Relaxed surfaces of Ga32As31 (P-43m)

Miller indices refer to the conventional cell with roughly a = 11.2 Å. A slab's termination, or an adsorbate's site, needn't be the most stable one. Unless it was free, the lattice is the bulk crystal's, which may come from another functional.

A (110) slab (31 As and 32 Ga atoms), relaxed in RPBE with the first 32 atoms held:
63
Lattice="11.5833 0 0 0 16.3813 0 0 0 20.2333" pbc="T T F"
Ga 1.342 8.191 8.867
Ga 1.454 0 9.034
Ga 7.239 0 9.017
As 2.893 2.05 9.02
As 8.691 2.05 9.02
Ga 1.447 4.099 9.015
Ga 7.251 4.099 9.005
As 2.866 6.162 8.994
As 8.718 6.167 8.999
Ga 7.244 8.191 9.017
As 2.866 10.219 8.994
As 8.718 10.215 8.999
Ga 1.447 12.282 9.015
Ga 7.251 12.282 9.005
As 2.893 14.332 9.02
As 8.691 14.331 9.02
As 11.58 8.191 11.022
As 5.791 0 11.07
As 11.58 0 11.108
Ga 4.332 2.035 11.069
Ga 10.136 2.045 11.069
As 0 4.095 11.065
As 5.792 4.095 11.065
Ga 10.136 6.146 11.061
Ga 4.332 6.155 11.061
As 5.791 8.191 11.061
Ga 4.332 10.226 11.061
Ga 10.136 10.235 11.061
As 0 12.286 11.065
As 5.792 12.286 11.065
Ga 4.332 14.346 11.069
Ga 10.136 14.337 11.069
As 0.24 0 6.788
As 6.02 0 6.78
As 0.28 4.095 6.776
As 6.022 4.095 6.777
As 6.021 8.191 6.777
As 0.28 12.287 6.776
As 6.022 12.287 6.777
Ga 4.796 2.048 7.437
Ga 10.588 2.065 7.423
Ga 4.799 6.142 7.437
Ga 4.799 10.239 7.437
Ga 4.796 14.333 7.437
Ga 10.588 14.316 7.423
Ga 10.943 6.247 7.746
Ga 10.943 10.134 7.746
Ga 1.88 8.191 12.621
Ga 1.905 0 12.682
Ga 7.692 0 12.656
Ga 1.901 4.097 12.65
Ga 7.693 4.11 12.655
Ga 7.696 8.191 12.652
Ga 1.901 12.284 12.65
Ga 7.693 12.272 12.655
As 3.13 2.053 13.317
As 8.912 2.054 13.304
As 8.926 6.147 13.312
As 3.114 6.153 13.296
As 3.114 10.228 13.296
As 8.926 10.234 13.312
As 3.13 14.328 13.317
As 8.912 14.328 13.304

A (110) slab (31 As and 32 Ga atoms), relaxed in RPBE with the first 31 atoms held:
63
Lattice="11.5833 0 0 0 16.3813 0 0 0 20.2333" pbc="T T F"
As 0.24 0 5.538
As 6.02 0 5.53
As 0.28 4.095 5.526
As 6.022 4.095 5.527
As 6.021 8.191 5.527
As 0.28 12.287 5.526
As 6.022 12.287 5.527
Ga 4.796 2.048 6.187
Ga 10.588 2.065 6.173
Ga 4.799 6.142 6.187
Ga 4.799 10.239 6.187
Ga 4.796 14.333 6.187
Ga 10.588 14.316 6.173
Ga 10.943 6.247 6.496
Ga 10.943 10.134 6.496
Ga 1.342 8.191 7.617
As 2.866 6.162 7.744
As 8.718 6.167 7.749
As 2.866 10.219 7.744
As 8.718 10.215 7.749
Ga 1.454 0 7.784
Ga 7.239 0 7.767
As 2.893 2.05 7.77
As 8.691 2.05 7.77
Ga 1.447 4.099 7.765
Ga 7.251 4.099 7.755
Ga 7.244 8.191 7.767
Ga 1.447 12.282 7.765
Ga 7.251 12.282 7.755
As 2.893 14.332 7.77
As 8.691 14.331 7.77
As 5.778 0 9.829
As 11.565 0 9.837
As 5.764 4.107 9.806
As 11.555 4.113 9.825
As 5.781 8.191 9.827
As 11.559 8.191 9.805
As 5.764 12.274 9.806
As 11.555 12.268 9.825
Ga 4.298 2.048 9.908
Ga 10.094 2.055 9.913
Ga 4.287 6.166 9.908
Ga 10.051 6.162 9.923
Ga 4.287 10.215 9.908
Ga 10.051 10.219 9.923
Ga 4.298 14.333 9.908
Ga 10.094 14.326 9.913
Ga 1.859 0 11.443
Ga 7.652 0 11.435
Ga 1.852 4.097 11.427
Ga 7.63 4.107 11.433
Ga 1.838 8.191 11.418
Ga 1.852 12.284 11.427
Ga 7.63 12.274 11.433
Ga 7.638 8.191 11.462
As 3.075 2.053 12.124
As 8.856 2.058 12.119
As 3.063 6.15 12.117
As 3.063 10.231 12.117
As 3.075 14.328 12.124
As 8.856 14.324 12.119
As 8.851 6.141 12.152
As 8.851 10.24 12.152

A (110) slab with H added as an adsorbate (31 As, 32 Ga and 1 H atoms), relaxed in RPBE with the first 32 atoms held:
64
Lattice="11.5833 0 0 0 16.3813 0 0 0 20.2333" pbc="T T F"
As 3.13 2.053 5.667
As 8.912 2.054 5.679
As 8.926 6.147 5.672
As 3.114 6.153 5.688
As 3.114 10.228 5.688
As 8.926 10.234 5.672
As 3.13 14.328 5.667
As 8.912 14.328 5.679
Ga 1.905 0 6.301
Ga 7.692 0 6.327
Ga 1.901 4.097 6.333
Ga 7.693 4.11 6.329
Ga 7.696 8.191 6.331
Ga 1.901 12.284 6.333
Ga 7.693 12.272 6.329
Ga 1.88 8.191 6.363
As 5.791 0 7.913
As 11.58 0 7.875
Ga 4.332 2.035 7.914
Ga 10.136 2.045 7.914
As 0 4.095 7.918
As 5.792 4.095 7.918
Ga 10.136 6.146 7.922
Ga 4.332 6.155 7.922
As 5.791 8.191 7.922
Ga 4.332 10.226 7.922
Ga 10.136 10.235 7.922
As 0 12.286 7.918
As 5.792 12.286 7.918
Ga 4.332 14.346 7.914
Ga 10.136 14.337 7.914
As 11.58 8.191 7.961
As 2.901 1.998 9.971
As 8.688 2.077 9.98
Ga 1.467 4.049 10.038
As 2.92 6.102 9.986
As 8.76 6.204 10.035
As 2.746 10.121 10.05
As 8.693 10.279 9.983
As 2.86 14.29 9.971
As 8.669 14.357 9.973
Ga 1.398 16.355 10.027
Ga 7.199 0.024 10.058
Ga 7.244 4.144 10.059
Ga 7.224 8.217 10.066
Ga 1.352 12.244 10.082
Ga 7.186 12.299 10.05
Ga 1.245 7.983 10.154
Ga 10.981 6.325 11.268
Ga 4.778 2.04 11.581
Ga 10.57 2.149 11.583
Ga 4.798 6.127 11.594
Ga 4.693 10.202 11.57
Ga 4.741 14.328 11.571
Ga 10.537 14.437 11.584
Ga 10.116 10.601 11.975
As 0.264 4.174 12.249
As 5.931 12.258 12.242
As 0.198 0.08 12.256
As 6.008 4.082 12.274
As 5.974 8.196 12.272
As 0.158 12.396 12.311
As 5.974 16.365 12.272
H 9.945 9.507 13.104

A (110) slab with H added as an adsorbate (31 As, 32 Ga and 1 H atoms), relaxed in RPBE with the first 32 atoms held:
64
Lattice="11.5833 0 0 0 16.3813 0 0 0 20.2333" pbc="T T F"
As 3.13 2.053 5.667
As 8.912 2.054 5.679
As 8.926 6.147 5.672
As 3.114 6.153 5.688
As 3.114 10.228 5.688
As 8.926 10.234 5.672
As 3.13 14.328 5.667
As 8.912 14.328 5.679
Ga 1.905 0 6.301
Ga 7.692 0 6.327
Ga 1.901 4.097 6.333
Ga 7.693 4.11 6.329
Ga 7.696 8.191 6.331
Ga 1.901 12.284 6.333
Ga 7.693 12.272 6.329
Ga 1.88 8.191 6.363
As 5.791 0 7.913
As 11.58 0 7.875
Ga 4.332 2.035 7.914
Ga 10.136 2.045 7.914
As 0 4.095 7.918
As 5.792 4.095 7.918
Ga 10.136 6.146 7.922
Ga 4.332 6.155 7.922
As 5.791 8.191 7.922
Ga 4.332 10.226 7.922
Ga 10.136 10.235 7.922
As 0 12.286 7.918
As 5.792 12.286 7.918
Ga 4.332 14.346 7.914
Ga 10.136 14.337 7.914
As 11.58 8.191 7.961
As 2.896 2.015 9.975
As 8.692 2.083 9.981
Ga 1.453 4.068 10.046
As 2.928 6.106 9.994
As 8.748 6.23 10.024
Ga 7.256 8.286 10.015
Ga 1.401 12.245 10.032
As 2.866 14.306 9.983
As 8.657 14.351 9.964
Ga 1.397 16.368 10.027
Ga 7.202 0.025 10.052
Ga 7.252 4.155 10.058
Ga 1.262 7.997 10.134
As 2.769 10.123 10.056
As 8.797 10.259 10.064
Ga 7.231 12.221 10.057
Ga 10.947 6.401 11.291
Ga 4.78 2.047 11.579
Ga 10.565 2.198 11.591
Ga 4.82 6.144 11.593
Ga 4.719 10.209 11.575
Ga 4.761 14.322 11.569
Ga 10.495 14.546 11.586
As 11.405 12.256 12.017
As 6.009 8.209 12.245
As 5.947 12.261 12.246
As 0.211 0.125 12.278
As 6.014 4.087 12.27
As 0.252 4.229 12.256
Ga 10.212 9.652 12.301
As 5.978 16.371 12.266
H 0.879 12.59 13.082

A (110) slab (31 As and 32 Ga atoms), relaxed in RPBE with the first 32 atoms held:
63
Lattice="11.5833 0 0 0 16.3813 0 0 0 20.2333" pbc="T T F"
As 3.13 2.053 5.667
As 8.912 2.054 5.679
As 8.926 6.147 5.672
As 3.114 6.153 5.688
As 3.114 10.228 5.688
As 8.926 10.234 5.672
As 3.13 14.328 5.667
As 8.912 14.328 5.679
Ga 1.905 0 6.301
Ga 7.692 0 6.327
Ga 1.901 4.097 6.333
Ga 7.693 4.11 6.329
Ga 7.696 8.191 6.331
Ga 1.901 12.284 6.333
Ga 7.693 12.272 6.329
Ga 1.88 8.191 6.363
As 5.791 0 7.913
As 11.58 0 7.875
Ga 4.332 2.035 7.914
Ga 10.136 2.045 7.914
As 0 4.095 7.918
As 5.792 4.095 7.918
Ga 10.136 6.146 7.922
Ga 4.332 6.155 7.922
As 5.791 8.191 7.922
Ga 4.332 10.226 7.922
Ga 10.136 10.235 7.922
As 0 12.286 7.918
As 5.792 12.286 7.918
Ga 4.332 14.346 7.914
Ga 10.136 14.337 7.914
As 11.58 8.191 7.961
Ga 1.385 -0.001 10.03
As 2.895 2.027 9.968
As 8.683 2.051 9.98
Ga 1.472 4.09 10.038
As 2.815 6.226 10.011
As 8.723 6.153 10.01
As 2.815 10.153 10.008
As 8.727 10.228 10.013
Ga 1.472 12.29 10.037
As 8.684 14.328 9.981
As 2.897 14.353 9.968
Ga 7.199 -0.001 10.061
Ga 7.21 4.105 10.066
Ga 7.225 8.193 10.052
Ga 7.211 12.274 10.066
Ga 1.007 8.186 10.298
Ga 10.898 6.148 11.274
Ga 10.909 10.222 11.273
Ga 4.766 2.048 11.583
Ga 10.551 2.058 11.595
Ga 4.739 6.159 11.557
Ga 4.736 10.222 11.556
Ga 4.767 14.332 11.584
Ga 10.553 14.317 11.593
As 5.981 0 12.278
As 0.274 4.063 12.265
As 5.962 4.109 12.26
As 5.981 8.191 12.258
As 0.275 12.314 12.264
As 5.963 12.269 12.26
As 0.199 16.378 12.264

A (110) slab (62 As and 64 Ga atoms), relaxed in r2SCAN+rVV10 with the first 63 atoms held:
126
Lattice="11.2496 0 0 0 15.9094 0 0 0 28.0764" pbc="T T F"
As 0.003 0 10.883
As 5.625 0 10.942
Ga 4.2 1.974 10.935
Ga 9.844 1.983 10.941
As 0 3.977 10.947
As 5.625 3.977 10.947
As 0 11.932 10.947
As 5.625 11.932 10.947
Ga 4.2 13.935 10.935
Ga 9.844 13.926 10.941
Ga 4.2 5.98 10.96
Ga 9.844 5.971 10.954
As 0.003 7.955 11.012
As 5.625 7.955 10.953
Ga 4.2 9.929 10.96
Ga 9.844 9.938 10.954
Ga 1.408 0 12.909
Ga 7.031 0 12.936
As 2.808 1.991 12.933
As 8.441 1.992 12.933
Ga 1.405 3.984 12.941
Ga 7.039 7.955 12.937
Ga 1.405 11.925 12.941
As 2.808 13.918 12.933
As 8.441 13.918 12.933
Ga 7.05 3.99 12.95
As 2.767 6 12.966
As 8.483 5.996 12.97
As 2.767 9.909 12.966
As 8.483 9.913 12.97
Ga 7.05 11.92 12.95
Ga 1.254 7.955 13.152
As 0 0 14.925
As 5.625 0 14.925
Ga 4.219 1.988 14.925
Ga 9.842 2.015 14.925
As 5.625 3.983 14.925
As 11.247 4.042 14.925
Ga 4.21 5.967 14.925
Ga 9.996 6.182 14.925
As 5.625 7.955 14.925
Ga 9.996 9.728 14.925
Ga 4.21 9.942 14.925
As 5.625 11.926 14.925
As 11.247 11.868 14.925
Ga 4.219 13.921 14.925
Ga 9.842 13.894 14.925
Ga 1.254 7.955 16.698
Ga 1.408 0 16.94
Ga 7.031 0 16.913
As 2.808 1.991 16.916
As 8.441 1.992 16.916
Ga 1.405 3.984 16.908
Ga 7.05 3.99 16.899
As 2.767 6 16.883
As 8.483 5.996 16.879
Ga 7.039 7.955 16.912
As 2.767 9.909 16.883
As 8.483 9.913 16.879
Ga 1.405 11.925 16.908
Ga 7.05 11.92 16.899
As 2.808 13.918 16.916
As 8.441 13.918 16.916
As 5.8 0 6.746
As 0.247 4.009 6.718
As 5.784 3.959 6.718
As 5.805 7.955 6.715
As 0.247 11.9 6.718
As 5.784 11.95 6.718
As 0.182 7.955 6.792
Ga 10.246 5.939 7.403
Ga 4.632 5.958 7.393
Ga 4.632 9.952 7.393
Ga 10.246 9.97 7.403
Ga 4.596 1.977 7.452
Ga 4.596 13.933 7.452
Ga 10.617 1.99 7.718
Ga 10.617 13.92 7.718
Ga 0.818 0 8.55
Ga 7.025 0 8.883
As 2.711 1.859 8.945
As 8.458 1.989 8.92
Ga 1.44 3.953 8.896
Ga 6.998 3.96 8.862
Ga 1.4 7.955 8.923
Ga 6.994 7.955 8.874
Ga 6.998 11.95 8.862
Ga 1.44 11.957 8.896
As 8.458 13.92 8.92
As 2.711 14.05 8.945
As 2.806 5.968 8.979
As 8.41 5.958 8.971
As 2.806 9.941 8.979
As 8.41 9.951 8.971
As 11.193 7.955 18.778
As 5.589 0 18.898
As 11.215 0 18.927
As 5.581 4.01 18.876
As 11.211 3.978 18.898
As 5.594 7.955 18.895
As 5.581 11.899 18.876
As 11.211 11.932 18.898
Ga 4.173 1.998 18.97
Ga 9.788 1.991 18.989
Ga 4.134 5.999 18.976
Ga 9.783 5.967 18.971
Ga 4.134 9.911 18.976
Ga 9.783 9.943 18.971
Ga 4.173 13.911 18.97
Ga 9.788 13.919 18.989
Ga 1.768 7.955 20.381
Ga 1.806 0 20.485
Ga 7.401 0 20.481
Ga 1.782 3.968 20.467
Ga 7.4 3.994 20.467
Ga 7.413 7.955 20.477
Ga 1.782 11.941 20.467
Ga 7.4 11.916 20.467
As 2.996 1.998 21.145
As 8.579 1.999 21.146
As 2.94 5.982 21.128
As 8.609 5.971 21.143
As 2.94 9.927 21.128
As 8.609 9.939 21.143
As 2.996 13.912 21.145
As 8.579 13.911 21.146

A (110) slab (62 As and 64 Ga atoms), relaxed in r2SCAN+rVV10 with the first 62 atoms held:
126
Lattice="11.2496 0 0 0 15.9094 0 0 0 27.9518" pbc="T T F"
As 2.767 6 10.944
As 8.483 5.996 10.94
As 2.767 9.909 10.944
As 8.483 9.913 10.94
Ga 1.408 0 11.001
Ga 7.031 0 10.974
As 2.808 1.991 10.977
As 8.441 1.992 10.977
Ga 1.405 3.984 10.969
Ga 7.05 3.99 10.96
Ga 7.039 7.955 10.973
Ga 1.405 11.925 10.969
Ga 7.05 11.92 10.96
As 2.808 13.918 10.977
As 8.441 13.918 10.977
As 0.003 7.955 12.898
As 0.003 0 13.027
As 5.625 0 12.968
Ga 4.2 1.974 12.975
Ga 9.844 1.983 12.969
As 0 3.977 12.963
As 5.625 3.977 12.963
Ga 4.2 5.98 12.95
Ga 9.844 5.971 12.956
As 5.625 7.955 12.957
Ga 4.2 9.929 12.95
Ga 9.844 9.938 12.956
As 0 11.932 12.963
As 5.625 11.932 12.963
Ga 4.2 13.935 12.975
Ga 9.844 13.926 12.969
As 2.808 5.963 14.948
As 8.441 5.963 14.949
Ga 1.408 7.955 14.925
As 2.808 9.946 14.948
As 8.441 9.946 14.949
Ga 7.039 0 14.953
As 2.767 1.954 14.982
As 8.483 1.958 14.986
Ga 1.405 3.971 14.957
Ga 7.05 3.965 14.966
Ga 7.031 7.955 14.952
Ga 1.405 11.939 14.957
Ga 7.05 11.944 14.966
As 2.767 13.955 14.982
As 8.483 13.951 14.986
Ga 1.254 0 15.167
As 5.625 0 16.94
Ga 9.996 1.773 16.94
Ga 4.21 1.987 16.94
As 11.247 3.913 16.94
As 5.625 3.972 16.94
Ga 9.842 5.939 16.94
Ga 4.219 5.966 16.94
As 0 7.955 16.94
As 5.625 7.955 16.94
Ga 4.219 9.943 16.94
Ga 9.842 9.97 16.94
As 5.625 11.938 16.94
As 11.247 11.996 16.94
Ga 4.21 13.922 16.94
Ga 9.996 14.136 16.94
As 8.564 5.992 6.693
As 8.564 9.918 6.693
As 2.935 2.03 6.771
As 8.587 1.998 6.757
As 2.935 13.879 6.771
As 8.587 13.911 6.757
As 2.354 6.287 7.068
As 2.354 9.622 7.068
Ga 1.785 0 7.438
Ga 7.411 0 7.422
Ga 7.407 4.002 7.431
Ga 7.349 7.955 7.388
Ga 7.407 11.908 7.431
Ga 1.718 4.012 7.48
Ga 1.718 11.897 7.48
Ga 0.832 7.955 8.415
Ga 9.877 6.199 8.789
Ga 9.877 9.711 8.789
Ga 4.179 2.008 8.899
Ga 9.777 2.011 8.911
Ga 4.042 6.012 8.85
Ga 4.042 9.898 8.85
Ga 4.179 13.901 8.899
Ga 9.777 13.898 8.911
As 5.583 0 8.995
As 11.202 0 9.025
As 5.549 4.034 8.977
As 11.139 4.035 9.032
As 5.546 7.955 8.984
As 5.549 11.875 8.977
As 11.139 11.874 9.032
Ga 1.325 7.955 10.821
As 8.455 1.951 18.882
As 2.79 5.965 18.945
As 8.417 5.966 18.931
As 2.79 9.945 18.945
As 8.417 9.943 18.931
As 8.455 13.958 18.882
Ga 6.987 0 19.005
As 2.8 2.032 18.965
Ga 1.327 4.003 19.013
Ga 7.017 3.966 18.967
Ga 1.355 7.955 19.008
Ga 6.979 7.955 18.999
Ga 1.327 11.906 19.013
Ga 7.017 11.943 18.967
As 2.8 13.877 18.965
Ga 1.641 0 19.487
Ga 4.662 2.006 20.524
Ga 10.218 2.036 20.501
Ga 4.624 5.966 20.507
Ga 10.22 5.978 20.522
Ga 4.624 9.944 20.507
Ga 10.22 9.932 20.522
Ga 4.662 13.903 20.524
Ga 10.218 13.873 20.501
As 5.82 0 21.186
As 0.173 3.992 21.202
As 5.861 3.987 21.162
As 0.176 7.955 21.19
As 5.812 7.955 21.181
As 0.173 11.918 21.202
As 5.861 11.923 21.162
As 0.06 0 21.263

A (100) slab (31 As and 32 Ga atoms), relaxed in r2SCAN+rVV10 with the first 24 atoms held:
63
Lattice="11.2496 0 0 0 11.2496 0 0 0 25.1922" pbc="T T F"
As 2.767 0.003 11.145
As 0.003 2.767 11.145
As 11.247 8.483 11.145
As 8.483 11.247 11.145
As 5.625 2.808 11.186
As 2.808 5.625 11.186
As 8.441 5.625 11.186
As 5.625 8.441 11.186
Ga 4.2 1.408 12.578
Ga 9.844 1.405 12.588
Ga 1.408 4.2 12.578
Ga 7.031 4.219 12.597
Ga 4.219 7.031 12.597
Ga 9.842 7.05 12.578
Ga 1.405 9.844 12.588
Ga 7.05 9.842 12.578
As 0 0 14.003
As 5.625 0 14.003
As 2.808 2.808 14.002
As 8.441 2.808 14.003
As 0 5.625 14.003
As 5.625 5.625 14.003
As 2.808 8.441 14.003
As 8.441 8.441 14.002
Ga 10.541 0.708 7.389
Ga 7.065 4.185 7.962
Ga 1.435 4.278 8.059
Ga 6.972 9.814 8.059
As 5.395 0.206 8.211
As 3.066 2.67 8.156
As 5.446 5.803 8.214
As 11.043 5.854 8.211
As 8.579 8.183 8.156
As 2.54 8.71 8.168
As 8.675 2.574 8.388
Ga 0.858 10.392 8.756
Ga 1.458 1.461 9.635
Ga 9.789 9.792 9.635
Ga 1.435 7.113 9.705
Ga 4.136 9.815 9.705
Ga 6.97 1.333 9.784
Ga 4.23 4.219 9.756
Ga 9.917 4.28 9.784
Ga 7.031 7.019 9.756
Ga 4.222 4.213 15.44
Ga 1.399 7.039 15.441
Ga 7.037 7.028 15.44
Ga 4.211 9.851 15.441
Ga 1.337 1.382 15.483
Ga 7.095 1.426 15.479
Ga 9.823 4.154 15.479
Ga 9.868 9.913 15.483
As 8.964 0.529 16.875
As 10.721 2.285 16.875
As 2.6 5.414 16.944
As 5.835 8.65 16.944
As 5.828 3.026 16.963
As 8.224 5.422 16.963
As 0.211 8.641 16.968
As 2.609 11.038 16.968
Ga 4.219 1.407 17.096
Ga 4.218 7.032 17.138
Ga 9.843 7.031 17.096
